Relaxed point defects in Sb3O4F7 (P21/m)

Each is one defect in a periodic cell, named by the atoms that it adds and removes. Nearby atoms may have rearranged, and its site needn't be the most stable one. Unless it was free, the lattice is the bulk crystal's, which may come from another functional.

F in place of one O atom (F169O95Sb72, charge +1), relaxed in r2SCAN+rVV10:
336
Lattice="-9.0045 0 -14.6258 13.4061 -11.7284 0.0001 -13.4061 -11.7284 -0.0001" pbc="T T T"
Sb -7.79 -22.481 -14.407
O -8.246 -20.555 -14.376
O -14.947 -16.615 -14.401
O -8.229 -16.625 -14.405
O -1.542 -16.616 -14.401
O -14.935 -12.707 -14.394
O -8.233 -12.708 -14.41
O -1.546 -12.707 -14.405
O -14.936 -8.796 -14.393
O -8.233 -8.796 -14.41
O -1.546 -8.795 -14.405
O -8.228 -4.879 -14.405
O -8.246 -0.951 -14.376
Sb -7.75 -18.57 -14.264
Sb -14.466 -14.663 -14.257
Sb -7.754 -14.658 -14.263
Sb -1.071 -14.661 -14.263
Sb -14.456 -10.751 -14.252
Sb -7.757 -10.752 -14.265
Sb -1.078 -10.752 -14.268
Sb -14.466 -6.84 -14.257
Sb -7.753 -6.847 -14.263
Sb -1.071 -6.842 -14.263
Sb -7.75 -2.935 -14.264
F -5.95 -18.59 -13.754
F -5.951 -14.665 -13.76
F -5.954 -10.749 -13.763
F -5.95 -6.833 -13.76
F -5.951 -2.91 -13.753
F -12.673 -18.59 -13.724
F -12.665 -14.673 -13.72
F 0.732 -14.645 -13.725
F -12.657 -10.752 -13.715
F 0.723 -10.753 -13.733
F -12.666 -6.832 -13.719
F -19.551 -10.749 -13.543
F -4.044 -16.62 -13.197
F -17.44 -12.694 -13.185
F -4.043 -12.707 -13.2
F -17.44 -8.81 -13.184
F -4.043 -8.794 -13.2
F -4.043 -4.882 -13.197
O -10.67 -20.602 -13.142
O -10.648 -16.632 -13.137
O -10.651 -12.714 -13.137
O 2.737 -12.632 -13.142
O -10.651 -8.79 -13.137
O -10.649 -4.872 -13.138
F -8.458 -22.482 -12.46
F -15.031 -14.663 -12.489
F -1.631 -14.66 -12.493
F -15.022 -10.75 -12.484
F -1.635 -10.749 -12.496
F -15.032 -6.835 -12.488
F -1.631 -6.838 -12.493
O -8.259 -18.632 -12.441
O -8.254 -14.675 -12.441
O -8.256 -10.755 -12.442
O -8.254 -6.834 -12.441
O -8.262 -2.874 -12.442
F -13.076 -16.628 -11.875
F 0.329 -16.603 -11.875
F -13.075 -12.712 -11.874
F 0.288 -12.71 -11.884
F -13.075 -8.791 -11.874
F 0.287 -8.797 -11.884
Sb -11.284 -16.605 -11.363
Sb -11.282 -12.704 -11.361
Sb 2.078 -12.735 -11.379
Sb -11.282 -8.801 -11.361
Sb 2.078 -8.771 -11.379
Sb -11.284 -4.901 -11.364
O -10.801 -18.577 -11.213
O -10.801 -14.663 -11.193
O 2.605 -14.657 -11.211
O -10.802 -10.753 -11.193
O 2.544 -10.753 -11.151
O -10.801 -6.843 -11.193
O -9.31 -20.558 -10.745
O -9.287 -16.625 -10.746
F -2.563 -16.616 -10.704
F -15.97 -12.71 -10.706
O -9.289 -12.709 -10.739
F -2.564 -12.707 -10.703
O 4.096 -12.678 -10.745
F -15.97 -8.796 -10.706
O -9.288 -8.798 -10.739
F -2.564 -8.798 -10.703
O -9.287 -4.882 -10.746
F -2.563 -4.889 -10.704
Sb -8.796 -18.569 -10.628
Sb -8.791 -14.66 -10.626
Sb -8.791 -10.754 -10.626
Sb -8.791 -6.848 -10.626
Sb -8.796 -2.94 -10.628
Sb 4.447 -10.754 -10.458
F -7.126 -22.481 -10.236
F -7.027 -18.604 -10.073
F -7.018 -14.675 -10.077
F -7.018 -10.753 -10.079
F -7.018 -6.831 -10.077
F -7.026 -2.902 -10.074
F -13.593 -14.667 -9.991
F -0.19 -14.658 -9.986
F -13.594 -10.751 -9.995
F -0.19 -10.752 -9.983
F -13.593 -6.835 -9.991
F -0.19 -6.845 -9.986
F 1.661 -16.602 -9.55
F 1.647 -12.717 -9.557
F 1.647 -8.789 -9.557
F -4.912 -20.542 -9.476
F -11.744 -16.633 -9.55
F -4.914 -16.622 -9.476
F -11.751 -12.712 -9.548
F -4.915 -12.707 -9.475
F -11.751 -8.793 -9.548
F -4.915 -8.791 -9.475
F -4.914 -4.877 -9.475
F -4.912 -0.956 -9.475
Sb -3.136 -20.527 -8.934
F -9.44 -18.601 -8.869
Sb -3.139 -16.618 -8.933
F -9.426 -14.674 -8.861
F 3.967 -14.633 -8.869
Sb -16.542 -12.706 -8.934
Sb -3.141 -12.708 -8.932
F -9.424 -10.752 -8.859
Sb -3.141 -8.796 -8.932
F -9.426 -6.831 -8.861
Sb -3.139 -4.886 -8.933
O -2.655 -18.572 -8.789
O -2.657 -14.663 -8.787
O -16.057 -10.752 -8.791
O -2.658 -10.752 -8.786
O -2.656 -6.841 -8.787
O -2.654 -2.931 -8.789
F 3.883 -10.752 -8.689
O -1.143 -16.617 -8.332
O -14.546 -12.707 -8.336
O -1.145 -12.707 -8.33
O -14.546 -8.797 -8.336
O -1.145 -8.797 -8.33
O -1.143 -4.887 -8.332
F -7.725 -20.568 -8.204
Sb -0.661 -18.571 -8.176
F -7.691 -16.63 -8.212
Sb -14.067 -14.661 -8.177
Sb -0.667 -14.663 -8.171
F -7.676 -12.71 -8.22
F 5.682 -12.661 -8.204
Sb -14.065 -10.752 -8.18
Sb -0.67 -10.752 -8.169
F -7.676 -8.791 -8.221
Sb -0.666 -6.841 -8.171
F -7.691 -4.87 -8.211
F -12.3 -14.667 -7.629
F 1.102 -14.659 -7.626
F -12.298 -10.751 -7.632
F 1.1 -10.751 -7.628
F -12.3 -6.835 -7.628
F 1.102 -6.843 -7.626
F -5.431 -22.478 -7.512
F -5.419 -18.577 -7.518
F -5.413 -14.665 -7.516
F -5.411 -10.75 -7.517
F -5.413 -6.836 -7.516
F -5.419 -2.923 -7.519
F -3.592 -20.529 -7.116
F -3.591 -16.62 -7.114
F -3.591 -12.708 -7.113
F -3.591 -8.795 -7.113
F -3.591 -4.883 -7.114
F -3.592 -0.974 -7.116
F -10.109 -16.625 -7.005
F 3.297 -16.606 -7.005
F -10.103 -12.722 -7.018
F 3.287 -12.734 -6.97
F -10.103 -8.78 -7.018
F 3.287 -8.769 -6.97
Sb -8.343 -16.614 -6.453
Sb -8.338 -12.706 -6.466
Sb -8.338 -8.794 -6.466
Sb -8.343 -4.886 -6.453
F -1.318 -18.574 -6.42
F -1.321 -14.666 -6.415
Sb 5.057 -12.707 -6.429
F -14.721 -10.752 -6.424
F -1.324 -10.752 -6.412
Sb 5.056 -8.794 -6.428
F -1.321 -6.838 -6.415
F -1.318 -2.931 -6.421
O -7.864 -18.572 -6.3
O -7.86 -14.661 -6.303
O 5.543 -14.656 -6.3
O 5.532 -10.75 -6.27
O -7.859 -10.75 -6.305
O -7.859 -6.839 -6.303
O -6.356 -20.524 -5.841
O -6.351 -16.616 -5.843
F 0.432 -16.62 -5.76
F -12.98 -12.709 -5.775
O -6.349 -12.705 -5.846
F 0.426 -12.708 -5.763
O 7.051 -12.704 -5.842
F -12.98 -8.793 -5.775
O -6.349 -8.794 -5.846
F 0.426 -8.792 -5.763
O -6.35 -4.884 -5.843
F 0.432 -4.881 -5.76
Sb -5.866 -18.568 -5.698
Sb -5.865 -14.66 -5.697
Sb -5.864 -10.75 -5.698
Sb 7.535 -10.75 -5.69
Sb -5.865 -6.84 -5.697
Sb -5.866 -2.931 -5.698
F -4.095 -22.481 -5.156
F -4.092 -18.578 -5.157
F -4.092 -14.667 -5.153
F -10.644 -10.75 -5.176
F -4.09 -10.753 -5.155
F -4.091 -6.838 -5.153
F -4.092 -2.927 -5.156
F -10.644 -14.669 -5.077
F 2.753 -14.671 -5.071
F 2.755 -10.75 -5.075
F -10.645 -6.831 -5.077
F 2.754 -6.829 -5.071
F -8.817 -12.707 -4.653
F -8.817 -8.795 -4.653
F -8.81 -16.613 -4.637
F 4.596 -16.618 -4.637
F 4.593 -12.713 -4.613
F 4.593 -8.789 -4.612
F -1.974 -20.53 -4.528
F -1.974 -16.622 -4.535
F -1.976 -12.708 -4.542
F -1.976 -8.79 -4.542
F -1.974 -4.876 -4.536
F -1.974 -0.969 -4.529
Sb -0.195 -20.522 -4.004
Sb -0.199 -16.614 -3.993
Sb -13.601 -12.706 -4.004
Sb -0.203 -12.704 -3.995
Sb -0.203 -8.794 -3.995
Sb -0.199 -4.885 -3.994
F -6.443 -18.57 -3.927
O 0.297 -18.574 -3.879
F -6.444 -14.658 -3.927
O 0.293 -14.663 -3.876
F 6.963 -14.657 -3.927
O -13.098 -10.75 -3.907
F -6.442 -10.749 -3.928
O 0.292 -10.75 -3.882
F 6.966 -10.75 -3.917
F -6.444 -6.84 -3.928
O 0.293 -6.836 -3.877
O 0.297 -2.926 -3.878
O -11.584 -12.7 -3.463
O -11.584 -8.801 -3.464
O 1.808 -16.621 -3.416
O 1.806 -12.707 -3.428
Sb -11.09 -10.751 -3.361
O 1.807 -8.793 -3.429
O 1.809 -4.88 -3.415
Sb 2.289 -18.57 -3.264
Sb -11.116 -14.659 -3.264
Sb 2.286 -14.659 -3.258
Sb 2.283 -10.75 -3.261
Sb 2.286 -6.841 -3.258
F -9.305 -10.75 -2.834
F 4.078 -14.671 -2.744
F -9.329 -14.632 -2.734
F 4.076 -10.751 -2.749
F -9.33 -6.87 -2.734
F 4.079 -6.831 -2.744
O -0.705 -20.547 -2.172
O -0.732 -16.64 -2.174
O -0.741 -12.71 -2.179
O -0.741 -8.788 -2.179
O -0.733 -4.86 -2.175
O -0.707 -0.953 -2.172
F -7.378 -16.608 -2.132
F 6.028 -16.627 -2.132
F -7.385 -12.706 -2.126
F 6.031 -12.712 -2.134
F -7.385 -8.801 -2.126
F 6.031 -8.795 -2.134
O -11.649 -10.751 -1.55
O 1.656 -18.628 -1.481
O 1.654 -14.672 -1.481
O 1.653 -10.751 -1.484
O 1.655 -6.831 -1.482
O 1.656 -2.876 -1.481
F -4.962 -18.568 -1.427
F -4.961 -14.663 -1.423
F 8.443 -14.664 -1.427
F -4.957 -10.752 -1.419
F 8.439 -10.751 -1.431
F -4.962 -6.841 -1.423
F -3.057 -20.525 -0.883
F -3.04 -16.632 -0.859
F 3.663 -16.634 -0.898
F -3.043 -12.714 -0.857
F 3.661 -12.71 -0.905
F 10.348 -12.711 -0.883
F -9.734 -12.624 -0.859
F -9.734 -8.879 -0.858
F -3.043 -8.795 -0.857
F 3.661 -8.791 -0.905
F -3.04 -4.878 -0.859
F 3.664 -4.867 -0.898
Sb -1.262 -20.507 -0.367
Sb -7.941 -16.611 -0.363
Sb -1.237 -16.609 -0.356
Sb 5.464 -16.62 -0.363
Sb -7.926 -12.702 -0.35
Sb -1.24 -12.704 -0.356
Sb 5.46 -12.709 -0.367
Sb -1.239 -8.799 -0.356
Sb 5.46 -8.794 -0.367
Sb -1.237 -4.895 -0.356
Sb -1.263 -0.997 -0.367
Sb -7.926 -8.801 -0.35
O -0.768 -22.481 -0.238
O -0.762 -18.58 -0.192
O -7.463 -14.657 -0.217
O -0.761 -14.664 -0.208
O 5.938 -14.664 -0.226
O -7.449 -10.752 -0.211
O -0.764 -10.752 -0.208
O 5.934 -10.751 -0.229
O -7.464 -6.846 -0.216
O -0.76 -6.84 -0.208
O 5.939 -6.838 -0.226
O -0.762 -2.924 -0.193
